Relaxed structures from a DFT study of these cases:
- bulk polar (Pca21) HfO2; stress-free
- bulk rock-salt TaN; stress-free
- a shorted capacitor of polar (Pca21) HfO2 (001) between TaN(001) electrodes; 8 cation planes thick, rock-salt TaN strained to fit the film, abrupt single-domain model

They can include metastable forms, forms that only their symmetry keeps from distorting, and reference structures, such as a clean host or a free molecule. Many lattices were held, and may come from another functional. Learned potentials proposed many of the starting structures, and made any amorphous part.

A periodic stack of film and electrode (32 Hf, 25 N, 64 O and 25 Ta atoms), relaxed in r2SCAN+rVV10 with its third lattice vector free:
146
Lattice="5.2214 5.0118 0 -5.2214 5.0118 0 -1.1262 -3.3664 31.8927" pbc="T T T"
Hf 2.456 7.526 0.015
Hf 5.053 4.944 0.062
O 3.373 5.845 0.628
O 0.768 1.505 0.684
O -1.886 5.877 0.713
O 0.718 6.444 0.782
O -3.874 3.892 1.061
O -1.234 8.49 1.085
O -1.258 3.422 1.179
O 1.481 3.821 1.272
Hf 0.165 2.609 2.444
Hf -2.404 4.869 2.404
Hf 0.12 7.494 2.429
Hf 2.748 4.872 2.463
O -0.698 0.861 3.129
O -0.736 5.87 3.242
O -3.328 6.532 3.196
O 1.902 6.567 3.165
O -4.022 3.879 3.647
O -1.385 3.518 3.725
O 3.801 3.512 3.674
O 1.209 3.926 3.746
Hf -0.164 -0.125 4.913
Hf -2.793 2.544 4.949
Hf 2.433 2.522 4.953
Hf -0.185 4.863 5.004
O 0.684 1.55 5.69
O -1.915 5.87 5.728
O 3.3 5.86 5.658
O 0.7 6.557 5.694
O 4.009 3.521 6.206
O -3.833 3.912 6.207
O 1.387 3.889 6.242
O -1.235 3.5 6.252
Hf 0.167 2.539 7.489
Hf -2.45 4.864 7.49
Hf 2.779 4.877 7.463
Hf 0.159 7.552 7.467
O -0.704 0.849 8.208
O 1.903 1.543 8.213
O -0.704 5.865 8.217
O 1.915 6.566 8.2
O 3.821 3.511 8.743
O -4.011 3.897 8.742
O 1.21 3.908 8.75
O -1.394 3.512 8.774
Hf -0.171 -0.146 9.991
Hf -2.792 2.542 10.003
Hf 2.433 2.535 9.989
Hf -0.182 4.872 10.013
O -1.905 0.861 10.747
O 0.681 1.549 10.717
O -1.93 5.864 10.742
O 0.694 6.567 10.72
O 1.387 3.897 11.248
O -1.243 3.511 11.305
O 3.996 3.512 11.274
O -3.831 3.909 11.27
Hf 0.142 2.516 12.504
Hf 2.773 4.856 12.501
Hf 0.16 7.551 12.517
Hf -2.432 4.872 12.561
O -3.302 1.543 13.241
O -0.675 5.842 13.2
O -0.722 0.867 13.338
O 1.863 1.531 13.264
O 1.187 3.877 13.72
O 3.826 3.529 13.798
O -4.017 3.917 13.779
O -1.373 3.497 13.887
Hf -2.821 2.509 14.996
Hf 2.427 2.57 15.004
Hf -0.193 -0.158 15.121
Hf -0.142 4.843 15.087
O -1.907 5.838 15.575
O 0.706 6.553 15.701
O -1.623 1.16 15.946
O 1.491 4.025 16.115
O -3.867 3.855 16.237
O 0.945 1.344 16.251
O 3.963 3.453 16.28
O -1.285 3.742 16.69
Hf -2.709 5.176 17.383
Hf -4.847 2.53 17.579
Hf -0.574 2.065 17.669
Hf 2.665 4.227 17.793
O -0.582 0.014 18.11
O -3.411 1.022 18.089
O -1.494 6.758 18.143
O 1.11 2.951 18.295
N -3.537 3.625 18.846
N -1.136 2.128 19.826
Ta -0.021 -0.407 20.06
Ta -3.502 1.383 20.129
N 2.963 4.015 20.133
N 1.817 1.044 20.197
N -0.054 5.039 20.154
Ta -1.111 6.962 20.193
Ta 0.806 3.056 20.3
Ta -2.197 4.093 20.282
Ta -1.131 2.228 22.1
N -0.252 0.16 22.173
Ta -4.386 3.016 22.225
Ta 1.747 0.766 22.263
N -3.24 0.996 22.254
Ta -0.128 4.824 22.325
N -1.241 6.947 22.313
Ta -2.051 -0.922 22.381
N 1.072 2.936 22.355
N -2.262 4.09 22.419
N -1.257 1.925 24.343
N 1.858 0.958 24.401
Ta 4.058 2.259 24.393
N -4.181 2.94 24.443
Ta 0.614 2.971 24.413
N 2.537 3.772 24.41
N -0.083 5.141 24.399
Ta -0.158 -0.06 24.485
Ta -3.055 0.876 24.49
Ta -2.078 3.978 24.547
Ta -2.245 -1.106 26.494
Ta 2.252 0.942 26.539
Ta -0.351 4.858 26.469
N -0.927 6.884 26.48
N 0.311 0.202 26.641
N -3.448 0.858 26.605
Ta -1.335 1.621 26.6
N 0.895 2.909 26.622
Ta -4.575 3.123 26.561
N -2.326 3.722 26.665
Ta -0.446 -0.248 28.631
N -0.156 4.968 28.645
N -2.32 -1.164 28.74
Ta -3.471 1.085 28.692
Ta 4.016 1.896 28.733
Ta 1.224 2.779 28.68
N -4.382 2.926 28.734
Ta -2.102 4.19 28.673
N 1.991 0.91 28.765
N -1.436 1.823 28.778
O 0.468 2.966 30.442
O -0.169 0.176 30.625
O -3.204 0.664 30.62
O -2.315 3.755 30.601
Hf -1.383 1.934 31.251
Hf 1.252 -0.817 31.866
